Relaxed crystal structures

Ba2CuF6 (Cmce), relaxed in PBE0:
{"group": "Cmce", "cell": {"a": 15.91, "b": 5.845, "c": 5.988}, "sites": [["Ba", "8d", 0.3484, 0, 0], ["Cu", "4a", 0, 0, 0], ["F", "8d", 0.1178, 0, 0], ["F", "8e", 0.25, 0.2481, 0.25], ["F", "8f", 0, 0.2908, 0.1553]]}

Sr2CuF6 (Cmce), relaxed in r2SCAN+U:
{"group": "Cmce", "cell": {"a": 15.045, "b": 5.607, "c": 5.692}, "sites": [["Sr", "8d", 0.3449, 0, 0], ["Cu", "4a", 0, 0, 0], ["F", "8d", 0.1238, 0, 0], ["F", "8e", 0.25, 0.2487, 0.25], ["F", "8f", 0, 0.3132, 0.1497]]}
